Crystal record: Sr2ZnO3 (Pnma)

The starting structure is a guess, made by putting other elements into another crystal's structure, and relaxing or resizing it with learned potentials.

The geometry is from r2SCAN (our DFT code, 500 eV cutoff) under symmetry constraints. Single-point runs followed with the hybrid HSE06 (our DFT code). Values from PBEsol (our DFT code) and the machine-learned potential MACE-MPA-0 follow a separate relaxation.

Computing times, on virtual CPUs of a shared AMD EPYC server
Method | k-points | One run
r2SCAN (our DFT code) | 3×6×2 | 79 s on 1 CPU
PBEsol (our DFT code) | 3×6×2 | 48 s on 1 CPU
TASK (VASP) | 3×6×2 | not given
r2SCAN+D3(BJ) (our DFT code) | 3×6×2 | 46 s on 1 CPU
HSE06 (our DFT code) | 2×3×1 | 69 s on 1 CPU
PBE0 (our DFT code) | 2×3×1 | 69 s on 1 CPU
MACE-MPA-0 | n/a | 1.5 s on 1 CPU
One run is the wall time to compute the 24-atom cell from scratch, at fixed geometry with those k-points, plus any analysis of its bands, orbitals and charges, which differs between methods.

Band gap (eV): r2SCAN gives 3.29, HSE06 gives 4.30, PBEsol gives 2.69
Formation energy (eV/atom): r2SCAN gives −2.536, PBEsol gives −2.376, MACE-MPA-0 gives −2.425
Volume per atom (Å³): r2SCAN gives 14.60, PBEsol gives 14.31, MACE-MPA-0 gives 15.16
Mean static permittivity: r2SCAN gives 13.2, PBEsol gives 14.3
Bulk modulus (GPa): PBEsol gives 96, MACE-MPA-0 gives 82
Harmonic-mean electron mass (m_e): r2SCAN gives 0.341, PBEsol gives 0.318

In r2SCAN the gap is direct; the valence edge is mainly O p.

At 0 K, r2SCAN finds no imaginary vibration at the zone centre.

data_Sr2ZnO3
_symmetry_space_group_name_H-M 'Pnma'
_symmetry_Int_Tables_number 62
_cell_length_a 7.222
_cell_length_b 3.485
_cell_length_c 13.917
_cell_angle_alpha 90
_cell_angle_beta 90
_cell_angle_gamma 90
loop_
_atom_site_label
_atom_site_fract_x
_atom_site_fract_y
_atom_site_fract_z
O1 0.0197 0.25 0.6
O2 0.1655 0.25 0.2333
O3 0.3631 0.25 0.429
Zn1 0.1121 0.25 0.3752
Sr1 0.0912 0.25 0.7825
Sr2 0.2196 0.25 0.0486

Zn has 4 O at 1.96 to 2.02 Å.